Relaxed structures from a DFT study of one Cl2 molecule in amorphous SiO2

They can include metastable forms, forms that only their symmetry keeps from distorting, and reference structures, such as a clean host or a free molecule. Many lattices were held, and may come from another functional. Learned potentials proposed many of the starting structures, and made any amorphous part.

A cell of the film with one added Cl2 (2 Cl, 72 O and 36 Si atoms), relaxed in r2SCAN+rVV10:
110
Lattice="11.881 -0.0598 -0.2969 -0.0683 11.3876 -0.4657 -0.3172 -0.477 11.2424" pbc="T T T"
O 4.075 1.241 -0.107
O 5.283 3.511 -0.083
Si 11.009 4.636 -0.107
Si 7.235 6.105 -0.066
Si 2.687 0.423 -0.022
O 8.336 9.82 0.146
Si 1.011 2.676 0.241
O 2.118 3.848 0.615
O 8.041 7.273 0.689
O 8.675 0.95 0.871
O 9.882 4.098 0.937
O 11.552 10.771 1.035
O 6.835 5.092 1.113
O 0.192 5.493 1.127
Si 8.769 8.63 1.144
O 10.381 8.422 1.255
Si 5.952 3.768 1.359
O 2.266 0.131 1.514
O 0.467 2.049 1.647
Si 1.708 5.12 1.566
O 2.582 6.485 1.558
O 1.137 8.675 1.658
Si 11.619 9.315 1.769
O 6.747 2.454 1.887
Si 0.839 0.579 2.189
Si 7.932 1.389 2.227
Si 9.762 3.668 2.516
O 4.868 4.185 2.486
Si 2.199 7.784 2.483
O 8.338 9.079 2.626
O 9.164 2.203 2.906
O 3.506 8.614 2.93
O 7.341 0.123 3.089
O 1.701 4.646 3.096
O 8.665 4.705 3.071
O 11.14 3.762 3.348
O 5.905 9.165 3.397
O 11.649 9.627 3.388
Si 7.281 10.034 3.368
O 4.792 6.543 3.733
O 0.89 0.655 3.789
Si 4.998 4.937 3.918
O 1.456 7.389 3.861
Si 4.733 8.172 3.904
Si 0.663 4.265 4.27
O 6.479 4.826 4.542
Si 0.374 10.976 4.465
Si 8.075 4.778 4.557
O 3.994 4.113 4.882
O 7.746 10.196 4.89
O 1.475 3.138 5.082
O 8.833 6.051 5.19
O 0.431 5.524 5.275
O 1.743 10.796 5.342
Si 1.263 6.905 5.377
O 8.483 3.508 5.452
O 4.544 8.389 5.518
O 11.217 0.139 5.656
Si 2.959 3.222 5.745
O 3.384 1.659 6.006
O 2.702 6.62 6.078
O 0.488 8.008 6.269
Si 7.88 10.994 6.265
O 8.385 1.11 6.395
O 10.559 2.507 6.68
Si 8.933 2.584 6.672
Si 9.351 6.11 6.709
Si 3.811 7.596 6.741
Si 2.401 0.601 6.763
O 9.949 7.597 6.825
Si 11.441 1.18 6.906
O 2.84 3.986 7.146
O 10.547 5.106 7.219
O 8.977 10.283 7.208
O 1.15 1.494 7.318
Si 11.452 7.977 7.307
O 6.512 -0.347 7.473
O 8.055 5.681 7.578
O 4.852 6.811 7.71
O 2.991 8.629 7.676
O 3.114 -0.11 8.01
O 11.378 9.434 7.986
O 8.258 3.123 8.06
Si 10.213 10.544 8.216
O 10.931 0.575 8.309
O 5.885 4.489 8.376
Si 7.516 4.486 8.525
Si 11.511 5.32 8.52
Si 3.311 9.977 8.469
Si 2.521 4.079 8.705
O 0.11 6.938 8.691
Cl 7.413 8.186 8.742
O 0.943 4.428 8.916
Si 4.949 5.722 8.927
O 4.879 10.059 8.853
Si 5.997 -0.134 8.984
O 5.333 1.338 9.147
O 3.438 5.279 9.297
O 3.038 2.702 9.395
Cl 9.14 7.583 9.495
O 9.697 10.603 9.743
O 10.541 5.112 9.827
O 2.408 10.026 9.818
O 7.21 -0.286 10.005
O 7.816 4.796 10.093
Si 4.26 1.981 10.177
O 5.65 6.223 10.317
O 11.32 2.815 10.467
O 1.247 0.964 10.617
Si 8.305 10.695 10.56

A cell of the film with one added Cl2 (2 Cl, 72 O and 36 Si atoms), relaxed in r2SCAN+rVV10:
110
Lattice="11.881 -0.0598 -0.2969 -0.0683 11.3876 -0.4657 -0.3172 -0.477 11.2424" pbc="T T T"
Si 10.982 4.619 -0.215
O 4.019 1.216 -0.088
O 5.255 3.508 -0.142
Si 2.628 0.399 -0.03
Si 7.18 6.185 -0.03
Si 0.962 2.639 0.216
O 8.572 9.814 0.249
O 8.351 0.978 0.629
O 2.07 3.823 0.553
O 8.032 7.317 0.72
O 9.852 4.146 0.863
O 0.166 5.501 1
O 6.724 5.165 1.124
O 11.452 10.757 1.182
Si 5.848 3.824 1.318
Si 8.779 8.615 1.292
O 2.181 0.075 1.489
Si 1.664 5.112 1.485
O 2.539 6.483 1.469
O 0.424 2.009 1.622
O 10.341 8.337 1.639
O 1.14 8.742 1.74
O 6.642 2.534 1.895
Si 11.594 9.305 1.928
Si 7.81 1.42 2.082
Si 0.79 0.554 2.209
Si 9.743 3.66 2.425
O 4.712 4.256 2.392
Si 2.214 7.762 2.44
O 9.116 2.18 2.684
O 8.178 9.084 2.694
O 3.54 8.558 2.869
O 7.252 0.16 2.972
O 1.635 4.632 3.015
O 8.717 4.719 3.075
O 11.12 3.67 3.273
Si 7.194 10.143 3.376
O 5.82 9.293 3.535
O 0.943 0.67 3.801
O 4.892 6.56 3.773
O 1.499 7.306 3.798
O -0.173 9.701 3.82
Si 4.954 4.931 3.853
Si 4.712 8.186 3.935
Si 0.616 4.243 4.203
O 6.432 4.594 4.387
Si 8.019 4.682 4.518
Si 0.407 11.038 4.513
O 3.929 4.15 4.822
O 7.763 10.45 4.835
O 1.449 3.171 5.072
O 0.334 5.516 5.182
O 8.517 6.004 5.283
Si 1.204 6.875 5.305
O 8.498 3.406 5.372
O 1.75 10.856 5.412
O 4.406 8.383 5.526
O 11.221 0.248 5.638
Si 2.938 3.258 5.724
O 3.375 1.703 6.02
O 2.596 6.581 6.087
O 0.419 8.055 6.071
Si 7.835 11.038 6.312
O 8.336 1.187 6.701
Si 8.927 2.667 6.726
Si 9.212 6.187 6.717
Si 3.665 7.602 6.748
O 9.895 7.631 6.688
Si 2.399 0.669 6.817
O 10.551 2.56 6.761
Si 11.439 1.231 6.929
O 6.366 10.952 6.983
O 2.892 4.026 7.127
O 10.378 5.096 7.107
Si 11.42 7.963 7.126
O 8.924 10.237 7.197
O 1.145 1.569 7.353
O 2.788 8.66 7.609
O 8.031 6.032 7.823
O 4.699 6.876 7.761
O 11.354 9.403 7.856
O 8.262 3.393 8.018
O 3.09 -0.056 8.071
Si 10.193 10.512 8.164
O 10.93 0.539 8.282
Si 11.475 5.232 8.329
O 0.151 6.806 8.34
O 5.878 4.621 8.378
Si 3.193 9.956 8.447
Si 7.498 4.69 8.578
Si 2.527 4.032 8.68
O 0.918 4.342 8.795
O 4.757 9.921 8.815
Si 5.961 -0.353 8.99
Si 4.879 5.788 8.959
O 5.427 1.161 9.291
O 3.096 2.633 9.308
O 3.406 5.229 9.353
O 7.12 10.553 9.427
Cl 9.618 7.644 9.623
O 10.539 5.005 9.66
O 9.705 10.647 9.706
O 2.319 9.997 9.814
Si 4.274 1.903 10.166
O 7.782 4.87 10.162
O 5.628 6.337 10.316
O 11.266 2.753 10.436
Cl 11.387 7.989 10.431
Si 8.296 10.599 10.508
O 1.211 0.943 10.584
